Relaxed structures: Pnma NiSi(111) on P21/m HfSe3(10-1)

2 cells of NiSi(111) on 2 of HfSe3(10-1), with [10-1] along [010]; the film is strained by +4.2% and −3.2% in the plane and +0.1% along its normal. The learned potential PET-MAD placed the film on the substrate, for up to three pairs of terminations. DFT then relaxed up to 6 Å on each side of the interface, with the rest of the substrate held and the rest of the film rigid, and the same atoms of each slab alone.

The interface (20 Hf, 40 Ni, 60 Se and 40 Si atoms), relaxed in r2SCAN+rVV10:
160
Lattice="7.4461 0 0 0 10.2875 0 0 0 50.4" pbc="T T F"
Se 0.931 6.624 7.438
Se 4.654 6.624 7.438
Se 0.925 3.109 7.643
Se 4.648 3.109 7.643
Se 2.794 9.56 7.759
Se 6.517 9.56 7.759
Hf 2.789 5.003 8.411
Hf 6.512 5.003 8.411
Hf 0.928 8.6 9.498
Hf 4.651 8.6 9.498
Se 2.791 0.262 9.894
Se 6.514 0.262 9.894
Se 0.931 3.699 9.935
Se 4.654 3.699 9.935
Se 2.793 6.836 10.401
Se 6.516 6.836 10.401
Se 0.931 8.842 12.414
Se 4.654 8.842 12.414
Se 2.792 1.552 12.749
Se 6.515 1.552 12.749
Se 0.931 5.1 12.759
Se 4.654 5.1 12.759
Hf 2.792 7.043 13.207
Hf 6.515 7.043 13.207
Hf 0.931 0.533 14.477
Hf 4.654 0.533 14.477
Se 2.792 2.476 14.926
Se 6.515 2.476 14.926
Se 0.931 6.023 14.935
Se 4.654 6.023 14.935
Se 2.792 9.021 15.27
Se 6.515 9.021 15.27
Se 0.931 0.721 17.335
Se 4.654 0.721 17.335
Se 2.792 3.719 17.67
Se 6.515 3.719 17.67
Se 0.931 7.266 17.679
Se 4.654 7.266 17.679
Hf 2.792 9.209 18.128
Hf 6.515 9.209 18.128
Hf 0.931 2.699 19.398
Hf 4.654 2.699 19.398
Se 2.792 4.642 19.847
Se 6.515 4.642 19.847
Se 0.931 8.19 19.856
Se 4.654 8.19 19.856
Se 2.792 0.9 20.191
Se 6.515 0.9 20.191
Se 0.931 2.888 22.256
Se 4.654 2.888 22.256
Se 2.792 5.886 22.591
Se 6.515 5.886 22.591
Se 0.931 9.433 22.6
Se 4.654 9.433 22.6
Hf 2.792 1.089 23.049
Hf 6.515 1.089 23.049
Hf 0.931 4.866 24.319
Hf 4.654 4.866 24.319
Se 0.931 0.069 24.777
Se 4.654 0.069 24.777
Se 2.792 6.809 24.767
Se 6.515 6.809 24.767
Se 2.792 3.066 25.112
Se 6.515 3.066 25.112
Se 4.667 5.013 27.134
Se 0.923 4.976 27.163
Se 6.538 8.055 27.254
Se 2.831 8.211 27.407
Se 4.679 1.306 27.507
Se 0.89 1.27 27.651
Hf 2.842 3.134 27.896
Hf 6.468 3.21 28.03
Hf 0.889 7.141 28.901
Hf 4.727 7.111 28.906
Se 2.815 5.34 29.785
Se 0.889 2.237 29.914
Se 2.826 8.911 29.896
Se 6.574 5.433 30.019
Se 4.607 2.639 30.126
Se 6.511 8.845 30.152
Ni 6.412 1.724 31.401
Ni 2.749 7.022 31.423
Ni 3.972 4.418 31.733
Ni 0.266 9.83 31.888
Si 2.461 2.825 32.399
Si 6.146 8 32.368
Ni 6.401 5.68 32.456
Ni 2.641 0.516 32.707
Si 4.899 0.661 32.707
Si 1.217 5.916 32.699
Si 5.644 3.389 32.766
Si 1.851 8.572 32.772
Ni 0.432 3.637 32.995
Ni 4.106 8.704 33.006
Si 0.47 1.332 33.141
Si 4.207 6.326 33.054
Ni 2.656 4.59 33.919
Ni 6.335 9.687 33.952
Ni 4.001 2.372 34.102
Ni 0.223 7.513 34.09
Si 6.145 5.712 34.758
Si 2.384 0.584 34.898
Ni 6.254 3.394 35.058
Ni 2.503 8.563 35.061
Si 1.056 3.554 35.21
Si 4.745 8.678 35.221
Si 5.417 1.061 35.281
Si 1.707 6.232 35.265
Ni 0.219 1.235 35.427
Ni 3.971 6.371 35.373
Si 4.117 4.067 35.643
Si 0.365 9.2 35.657
Ni 6.25 7.398 36.345
Ni 2.553 2.288 36.36
Ni 3.844 0.041 36.649
Ni 0.123 5.186 36.612
Si 6.007 3.42 37.33
Si 2.284 8.563 37.33
Ni 6.134 1.106 37.548
Ni 2.411 6.25 37.548
Si 0.929 1.279 37.699
Si 4.652 6.423 37.699
Si 1.606 3.891 37.773
Si 5.329 9.034 37.773
Ni 3.844 4.06 37.924
Ni 0.121 9.204 37.924
Si 3.972 1.747 38.141
Si 0.249 6.891 38.141
Ni 6.135 5.125 38.839
Ni 2.412 10.269 38.839
Ni 0.004 2.891 39.11
Ni 3.727 8.035 39.11
Si 5.918 1.084 39.83
Si 2.195 6.227 39.83
Ni 2.334 3.931 39.993
Ni 6.057 9.075 39.993
Si 4.584 4.077 40.196
Si 0.861 9.221 40.196
Si 1.471 1.604 40.285
Si 5.194 6.748 40.285
Ni 3.736 1.749 40.388
Ni 0.013 6.893 40.388
Si 0.188 4.586 40.61
Si 3.911 9.729 40.61
Ni 6.034 2.75 41.348
Ni 2.311 7.893 41.348
Ni 7.358 0.528 41.668
Ni 3.635 5.672 41.668
Si 2.198 3.889 42.332
Si 5.921 9.033 42.332
Ni 2.171 1.53 42.49
Ni 5.894 6.674 42.49
Si 4.388 1.82 42.705
Si 0.665 6.964 42.705
Si 5.143 4.369 42.773
Ni 7.442 4.676 42.819
Si 1.42 9.513 42.773
Ni 3.719 9.82 42.819
Si 0.204 2.447 42.996
Si 3.927 7.591 42.996

The strained slab of Pnma NiSi(111) alone (40 Ni and 40 Si atoms), relaxed in r2SCAN+rVV10:
80
Lattice="7.4461 0 0 0 10.2875 0 0 0 25.6" pbc="T T F"
Ni 6.615 1.563 7.107
Ni 2.893 6.707 7.107
Ni 3.964 4.41 7.466
Ni 0.242 9.553 7.466
Si 2.494 2.702 7.825
Si 6.217 7.846 7.825
Si 4.951 0.552 8.114
Si 5.707 3.285 8.148
Si 1.228 5.696 8.114
Si 1.985 8.429 8.148
Ni 2.705 0.4 8.184
Ni 6.428 5.544 8.184
Ni 0.478 3.491 8.482
Ni 4.201 8.634 8.482
Si 0.61 1.152 8.686
Si 4.333 6.296 8.687
Ni 2.642 4.46 9.466
Ni 6.365 9.604 9.466
Ni 4.057 2.299 9.554
Ni 0.334 7.442 9.554
Si 2.455 0.519 10.379
Si 6.178 5.662 10.379
Ni 6.269 3.334 10.539
Ni 2.546 8.478 10.539
Si 1.062 3.459 10.722
Si 4.785 8.603 10.722
Si 5.458 0.998 10.761
Si 1.735 6.142 10.761
Ni 0.263 1.147 10.94
Ni 3.986 6.291 10.94
Si 4.14 3.971 11.147
Si 0.417 9.115 11.147
Ni 2.584 2.214 11.873
Ni 6.307 7.358 11.873
Ni 0.164 5.12 12.144
Ni 3.887 10.263 12.144
Si 6.046 3.357 12.839
Si 2.323 8.501 12.839
Ni 6.173 1.043 13.057
Ni 2.45 6.187 13.057
Si 0.968 1.216 13.207
Si 4.691 6.36 13.207
Si 1.645 3.828 13.282
Si 5.367 8.972 13.282
Ni 3.883 3.997 13.433
Ni 0.16 9.141 13.433
Si 4.011 1.684 13.65
Si 0.288 6.828 13.65
Ni 6.174 5.062 14.348
Ni 2.451 10.206 14.348
Ni 0.043 2.828 14.619
Ni 3.766 7.972 14.619
Si 5.957 1.021 15.339
Si 2.234 6.165 15.339
Ni 2.373 3.868 15.502
Ni 6.096 9.012 15.502
Si 4.623 4.014 15.705
Si 0.9 9.158 15.705
Si 1.51 1.541 15.793
Si 5.233 6.685 15.793
Ni 3.775 1.686 15.897
Ni 0.052 6.83 15.897
Si 0.227 4.523 16.119
Si 3.95 9.666 16.119
Ni 6.073 2.687 16.857
Ni 2.35 7.83 16.857
Ni 7.397 0.466 17.177
Ni 3.674 5.609 17.177
Si 2.237 3.826 17.841
Si 5.96 8.97 17.841
Ni 2.21 1.467 17.999
Ni 5.933 6.611 17.999
Si 4.427 1.757 18.214
Si 0.704 6.901 18.214
Si 5.182 4.306 18.282
Ni 0.035 4.613 18.328
Si 1.459 9.45 18.282
Ni 3.758 9.757 18.328
Si 0.243 2.384 18.505
Si 3.966 7.528 18.505

The interface (20 Hf, 40 Ni, 60 Se and 40 Si atoms), relaxed in r2SCAN+rVV10:
160
Lattice="7.4461 0 0 0 10.2875 0 0 0 50.4" pbc="T T F"
Se 0.931 6.624 7.369
Se 4.654 6.624 7.369
Se 0.925 3.109 7.574
Se 4.648 3.109 7.574
Se 2.794 9.56 7.689
Se 6.517 9.56 7.689
Hf 2.789 5.003 8.342
Hf 6.512 5.003 8.342
Hf 0.928 8.6 9.428
Hf 4.651 8.6 9.428
Se 2.791 0.262 9.825
Se 6.514 0.262 9.825
Se 0.931 3.699 9.866
Se 4.654 3.699 9.866
Se 2.793 6.836 10.332
Se 6.516 6.836 10.332
Se 0.931 8.842 12.345
Se 4.654 8.842 12.345
Se 2.792 1.552 12.68
Se 6.515 1.552 12.68
Se 0.931 5.1 12.69
Se 4.654 5.1 12.69
Hf 2.792 7.043 13.138
Hf 6.515 7.043 13.138
Hf 0.931 0.533 14.408
Hf 4.654 0.533 14.408
Se 2.792 2.476 14.857
Se 6.515 2.476 14.857
Se 0.931 6.023 14.866
Se 4.654 6.023 14.866
Se 2.792 9.021 15.201
Se 6.515 9.021 15.201
Se 0.931 0.721 17.266
Se 4.654 0.721 17.266
Se 2.792 3.719 17.601
Se 6.515 3.719 17.601
Se 0.931 7.266 17.61
Se 4.654 7.266 17.61
Hf 2.792 9.209 18.059
Hf 6.515 9.209 18.059
Hf 0.931 2.699 19.329
Hf 4.654 2.699 19.329
Se 2.792 4.642 19.777
Se 6.515 4.642 19.777
Se 0.931 8.19 19.787
Se 4.654 8.19 19.787
Se 2.792 0.9 20.122
Se 6.515 0.9 20.122
Se 0.931 2.888 22.186
Se 4.654 2.888 22.186
Se 2.792 5.886 22.521
Se 6.515 5.886 22.521
Se 0.931 9.433 22.531
Se 4.654 9.433 22.531
Hf 2.792 1.089 22.98
Hf 6.515 1.089 22.98
Hf 0.931 4.866 24.25
Hf 4.654 4.866 24.25
Se 0.931 0.069 24.708
Se 4.654 0.069 24.708
Se 2.792 6.809 24.698
Se 6.515 6.809 24.698
Se 2.792 3.066 25.043
Se 6.515 3.066 25.043
Se 0.924 5.007 27.166
Se 4.643 5.036 27.151
Se 2.755 7.929 27.286
Se 4.648 1.251 27.411
Se 6.571 8.089 27.409
Se 0.934 1.217 27.462
Hf 2.825 3.187 27.85
Hf 6.478 3.19 27.842
Hf 0.964 7.185 28.999
Hf 4.672 7.237 28.969
Se 4.676 2.163 29.638
Se 0.928 2.254 29.619
Se 6.508 5.276 29.918
Se 2.727 5.177 30.005
Se 2.904 9.06 30.006
Se 6.41 8.893 30.337
Ni 4.643 5.999 31.414
Ni 0.912 1.142 31.611
Si 3.132 7.718 31.984
Si 6.794 2.669 32.198
Si 1.812 4.901 32.296
Ni 6.983 4.976 32.262
Si 6.258 7.3 32.348
Ni 3.269 10.063 32.289
Si 5.506 9.926 32.4
Si 2.668 2.056 32.52
Ni 4.813 1.88 32.716
Ni 1.048 7.101 32.721
Si 4.79 4.194 32.851
Si 1.133 9.423 32.871
Ni 7.016 0.811 33.601
Ni 3.299 5.989 33.588
Ni 1.023 3.067 33.697
Ni 4.659 8.231 33.759
Si 6.776 4.851 34.516
Si 3.04 10.024 34.529
Ni 3.209 2.069 34.82
Ni 6.897 7.188 34.764
Si 5.461 1.878 34.94
Si 1.714 7.014 34.932
Si 2.379 4.376 34.981
Si 6.09 9.488 34.998
Ni 4.63 4.21 35.169
Ni 0.895 9.351 35.17
Si 1.039 1.388 35.327
Si 4.758 6.542 35.342
Ni 6.947 3.167 36.059
Ni 3.209 8.311 36.054
Ni 4.51 0.24 36.32
Ni 0.787 5.387 36.323
Si 2.946 2.006 37.044
Si 6.669 7.149 37.044
Ni 3.073 4.319 37.262
Ni 6.795 9.463 37.262
Si 5.313 4.146 37.412
Si 1.59 9.29 37.412
Si 5.99 1.534 37.487
Si 2.267 6.678 37.487
Ni 0.782 1.365 37.638
Ni 4.505 6.509 37.638
Si 0.91 3.678 37.855
Si 4.633 8.822 37.855
Ni 3.091 0.299 38.528
Ni 6.815 5.443 38.528
Ni 4.392 2.528 38.821
Ni 0.669 7.671 38.821
Si 2.841 4.323 39.531
Si 6.564 9.467 39.531
Ni 6.702 1.494 39.741
Ni 2.979 6.637 39.741
Si 1.514 1.327 39.89
Si 5.903 3.804 39.939
Si 5.237 6.471 39.89
Si 2.18 8.947 39.939
Ni 0.697 3.664 40.136
Ni 4.42 8.808 40.136
Si 4.54 0.839 40.327
Si 0.817 5.983 40.327
Ni 2.953 2.62 41.049
Ni 6.676 7.764 41.049
Ni 4.351 4.799 41.233
Ni 0.628 9.943 41.233
Si 6.512 1.418 42.087
Si 2.789 6.562 42.087
Ni 6.499 3.749 42.183
Ni 2.776 8.892 42.183
Si 2.095 0.911 42.443
Si 5.818 6.055 42.443
Ni 4.358 0.594 42.524
Ni 0.635 5.738 42.524
Si 1.182 3.259 42.553
Si 4.905 8.403 42.553
Si 4.487 2.911 42.796
Si 0.764 8.055 42.796
Ni 2.879 4.51 43.075
Ni 6.602 9.653 43.075

The strained slab of Pnma NiSi(111) alone (40 Ni and 40 Si atoms), relaxed in r2SCAN+rVV10:
80
Lattice="7.4461 0 0 0 10.2875 0 0 0 25.6" pbc="T T F"
Ni 1.01 1.245 7.123
Ni 4.734 6.389 7.123
Si 6.851 2.846 7.423
Si 3.128 7.989 7.423
Si 2.732 2.428 7.72
Si 6.455 7.572 7.72
Ni 3.293 0.017 7.755
Si 1.816 4.814 7.757
Ni 7.016 5.161 7.755
Si 5.54 9.958 7.757
Ni 4.872 1.996 8.065
Si 4.864 4.333 8.118
Ni 1.149 7.139 8.065
Si 1.141 9.476 8.118
Ni 7 0.914 8.982
Ni 3.278 6.057 8.982
Ni 0.948 3.103 9.175
Ni 4.671 8.247 9.174
Si 6.788 4.866 9.928
Si 3.065 10.01 9.928
Ni 3.191 2.041 10.114
Ni 6.914 7.185 10.114
Si 5.434 1.906 10.293
Si 2.377 4.394 10.34
Si 1.711 7.049 10.293
Si 6.1 9.538 10.34
Ni 4.625 4.222 10.473
Ni 0.902 9.365 10.473
Si 1.047 1.392 10.708
Si 4.77 6.536 10.708
Ni 6.932 3.172 11.436
Ni 3.209 8.315 11.436
Ni 4.515 0.258 11.703
Ni 0.792 5.402 11.703
Si 2.951 2.019 12.4
Si 6.674 7.163 12.4
Ni 3.078 4.333 12.618
Ni 6.801 9.476 12.618
Si 5.996 1.548 12.843
Si 5.319 4.159 12.768
Si 2.273 6.692 12.843
Si 1.596 9.303 12.768
Ni 0.788 1.378 12.994
Ni 4.511 6.522 12.994
Si 0.916 3.691 13.211
Si 4.639 8.835 13.211
Ni 3.097 0.312 13.884
Ni 6.82 5.456 13.884
Ni 4.398 2.541 14.178
Ni 0.675 7.685 14.178
Si 2.847 4.336 14.887
Si 6.57 9.48 14.887
Ni 6.707 1.507 15.097
Ni 2.984 6.651 15.097
Si 1.52 1.34 15.246
Si 5.243 6.484 15.246
Si 5.909 3.817 15.295
Si 2.186 8.961 15.295
Ni 0.703 3.678 15.491
Ni 4.426 8.822 15.491
Si 4.546 0.853 15.683
Si 0.823 5.996 15.683
Ni 2.959 2.634 16.405
Ni 6.682 7.777 16.405
Ni 4.356 4.812 16.589
Ni 0.633 9.956 16.589
Si 6.518 1.431 17.443
Si 2.795 6.575 17.443
Ni 6.505 3.762 17.539
Ni 2.782 8.906 17.539
Si 2.101 0.925 17.799
Si 5.824 6.068 17.799
Ni 4.364 0.607 17.88
Si 1.188 3.273 17.909
Ni 0.641 5.751 17.88
Si 4.911 8.416 17.909
Si 4.493 2.924 18.152
Si 0.77 8.068 18.152
Ni 2.885 4.523 18.431
Ni 6.608 9.667 18.431

The interface (20 Hf, 40 Ni, 60 Se and 40 Si atoms), relaxed in r2SCAN+rVV10:
160
Lattice="7.4461 0 0 0 10.2875 0 0 0 50.4" pbc="T T F"
Se 0.931 6.624 7.139
Se 4.654 6.624 7.139
Se 0.925 3.109 7.345
Se 4.648 3.109 7.345
Se 2.794 9.56 7.46
Se 6.517 9.56 7.46
Hf 2.789 5.003 8.112
Hf 6.512 5.003 8.112
Hf 0.928 8.6 9.199
Hf 4.651 8.6 9.199
Se 2.791 0.262 9.596
Se 6.514 0.262 9.596
Se 0.931 3.699 9.637
Se 4.654 3.699 9.637
Se 2.793 6.836 10.103
Se 6.516 6.836 10.103
Se 0.931 8.842 12.116
Se 4.654 8.842 12.116
Se 2.792 1.552 12.451
Se 6.515 1.552 12.451
Se 0.931 5.1 12.46
Se 4.654 5.1 12.46
Hf 2.792 7.043 12.909
Hf 6.515 7.043 12.909
Hf 0.931 0.533 14.179
Hf 4.654 0.533 14.179
Se 2.792 2.476 14.628
Se 6.515 2.476 14.628
Se 0.931 6.023 14.637
Se 4.654 6.023 14.637
Se 2.792 9.021 14.972
Se 6.515 9.021 14.972
Se 0.931 0.721 17.037
Se 4.654 0.721 17.037
Se 2.792 3.719 17.371
Se 6.515 3.719 17.371
Se 0.931 7.266 17.381
Se 4.654 7.266 17.381
Hf 2.792 9.209 17.829
Hf 6.515 9.209 17.829
Hf 0.931 2.699 19.1
Hf 4.654 2.699 19.1
Se 2.792 4.642 19.548
Se 6.515 4.642 19.548
Se 0.931 8.19 19.558
Se 4.654 8.19 19.558
Se 2.792 0.9 19.893
Se 6.515 0.9 19.893
Se 0.931 2.888 21.957
Se 4.654 2.888 21.957
Se 2.792 5.886 22.292
Se 6.515 5.886 22.292
Se 0.931 9.433 22.302
Se 4.654 9.433 22.302
Hf 2.792 1.089 22.75
Hf 6.515 1.089 22.75
Hf 0.931 4.866 24.02
Hf 4.654 4.866 24.02
Se 0.931 0.069 24.478
Se 4.654 0.069 24.478
Se 2.792 6.809 24.469
Se 6.515 6.809 24.469
Se 2.792 3.066 24.813
Se 6.515 3.066 24.813
Se 0.905 5.013 26.851
Se 4.637 4.975 26.891
Se 2.8 7.981 26.982
Se 0.985 1.295 27.066
Se 6.526 8.187 27.149
Se 4.66 1.24 27.346
Hf 2.708 3.168 27.652
Hf 6.525 3.159 27.677
Hf 0.961 7.149 28.586
Hf 4.698 7.128 28.601
Se 4.551 2.354 29.486
Se 6.57 5.367 29.633
Se 0.608 2.213 29.677
Se 2.727 5.289 29.66
Se 2.978 8.911 29.794
Se 6.423 8.615 30.337
Si 7.084 2.968 31.706
Si 2 5.28 31.937
Ni 7.137 5.273 32.01
Si 3.067 8.17 31.984
Ni 3.454 0.096 32.103
Si 5.707 10.253 32.115
Ni 4.944 2.245 32.225
Si 2.639 2.168 32.287
Si 6.221 7.307 32.338
Ni 1.095 7.392 32.547
Si 4.966 4.555 32.557
Si 1.238 9.814 32.636
Ni 7.184 1.218 33.239
Ni 3.537 6.332 33.231
Ni 1.158 3.484 33.34
Ni 4.781 8.603 33.516
Si 6.923 5.267 34.242
Si 3.166 0.159 34.307
Ni 3.354 2.5 34.522
Si 5.6 2.294 34.553
Ni 7.041 7.631 34.558
Si 2.528 4.776 34.667
Si 1.886 7.428 34.657
Si 6.221 9.922 34.711
Ni 4.781 4.611 34.889
Ni 1.03 9.788 34.932
Si 1.164 1.833 35.009
Si 4.892 6.929 35.086
Ni 7.086 3.575 35.76
Ni 3.363 8.723 35.791
Ni 0.947 5.799 36.031
Ni 4.661 0.677 36.052
Si 3.086 2.432 36.776
Si 6.801 7.572 36.788
Ni 3.222 4.738 36.983
Ni 6.945 9.882 36.983
Si 5.462 4.565 37.133
Si 1.739 9.709 37.133
Si 6.139 1.953 37.208
Si 2.416 7.097 37.208
Ni 0.931 1.784 37.359
Ni 4.654 6.927 37.359
Si 1.059 4.097 37.576
Si 4.782 9.24 37.576
Ni 3.236 0.721 38.254
Ni 6.959 5.864 38.254
Ni 4.541 2.953 38.55
Ni 0.818 8.097 38.55
Si 2.986 4.728 39.253
Si 6.709 9.872 39.253
Ni 6.85 1.902 39.464
Ni 3.127 7.046 39.464
Si 1.671 1.754 39.631
Si 5.394 6.898 39.631
Si 6.059 4.218 39.671
Si 2.336 9.361 39.671
Ni 0.85 4.076 39.849
Ni 4.573 9.22 39.849
Si 4.667 1.252 40.041
Si 0.944 6.396 40.041
Ni 3.095 3.05 40.823
Ni 6.818 8.194 40.823
Ni 0.77 0.072 40.928
Ni 4.493 5.216 40.928
Si 6.558 1.913 41.734
Si 2.835 7.056 41.734
Ni 6.673 4.246 41.909
Ni 2.95 9.39 41.909
Si 2.203 1.324 42.231
Si 1.45 4.028 42.204
Si 5.926 6.468 42.231
Si 5.173 9.172 42.204
Ni 4.46 1.155 42.261
Ni 0.737 6.299 42.261
Si 4.636 3.466 42.571
Si 0.913 8.61 42.571
Ni 6.89 0.011 42.94
Ni 3.166 5.155 42.94
Ni 0.573 2.324 43.317
Ni 4.296 7.468 43.317

The strained slab of Pnma NiSi(111) alone (40 Ni and 40 Si atoms), relaxed in r2SCAN+rVV10:
80
Lattice="7.4461 0 0 0 10.2875 0 0 0 25.6" pbc="T T F"
Si 6.928 3.269 7.127
Si 3.206 8.412 7.127
Ni 3.465 0.349 7.305
Si 1.993 5.125 7.273
Ni 7.188 5.493 7.305
Si 5.717 10.269 7.273
Si 2.769 2.579 7.378
Si 6.492 7.724 7.377
Ni 4.982 2.346 7.623
Ni 1.259 7.49 7.623
Si 4.987 4.728 7.698
Si 1.264 9.872 7.698
Ni 7.224 1.279 8.385
Ni 3.501 6.423 8.385
Ni 1.126 3.488 8.733
Ni 4.849 8.632 8.733
Si 3.224 0.15 9.487
Si 6.947 5.294 9.487
Ni 3.388 2.47 9.71
Ni 7.111 7.614 9.71
Si 5.65 2.311 9.805
Si 1.927 7.455 9.806
Si 2.554 4.822 9.863
Si 6.277 9.966 9.863
Ni 4.797 4.639 10.061
Ni 1.074 9.782 10.061
Si 1.212 1.797 10.235
Si 4.935 6.941 10.235
Ni 7.122 3.587 10.985
Ni 3.399 8.73 10.985
Ni 4.71 0.682 11.244
Ni 0.987 5.825 11.244
Si 3.127 2.445 11.954
Si 6.85 7.589 11.954
Ni 3.267 4.753 12.167
Ni 6.99 9.897 12.167
Si 5.508 4.58 12.317
Si 1.785 9.724 12.317
Si 6.185 1.968 12.392
Si 2.462 7.112 12.392
Ni 0.977 1.799 12.543
Ni 4.7 6.943 12.543
Si 1.105 4.112 12.76
Si 4.828 9.256 12.76
Ni 3.282 0.736 13.438
Ni 7.005 5.88 13.438
Ni 4.586 2.968 13.733
Ni 0.863 8.112 13.733
Si 3.032 4.743 14.437
Si 6.755 9.887 14.437
Ni 6.896 1.917 14.647
Ni 3.172 7.061 14.647
Si 1.717 1.769 14.814
Si 5.44 6.913 14.814
Si 6.105 4.233 14.854
Si 2.382 9.377 14.854
Ni 0.895 4.092 15.032
Ni 4.619 9.235 15.032
Si 4.712 1.267 15.225
Si 0.989 6.411 15.225
Ni 3.14 3.065 16.007
Ni 6.863 8.209 16.007
Ni 0.815 0.087 16.111
Ni 4.538 5.231 16.111
Si 6.604 1.928 16.918
Si 2.881 7.072 16.918
Ni 6.719 4.261 17.093
Ni 2.996 9.405 17.093
Ni 4.506 1.17 17.445
Si 2.248 1.339 17.415
Si 1.496 4.043 17.387
Ni 0.783 6.314 17.445
Si 5.971 6.483 17.415
Si 5.219 9.187 17.387
Si 4.681 3.481 17.755
Si 0.958 8.625 17.755
Ni 6.935 0.026 18.123
Ni 3.212 5.17 18.123
Ni 0.619 2.339 18.5
Ni 4.342 7.483 18.5
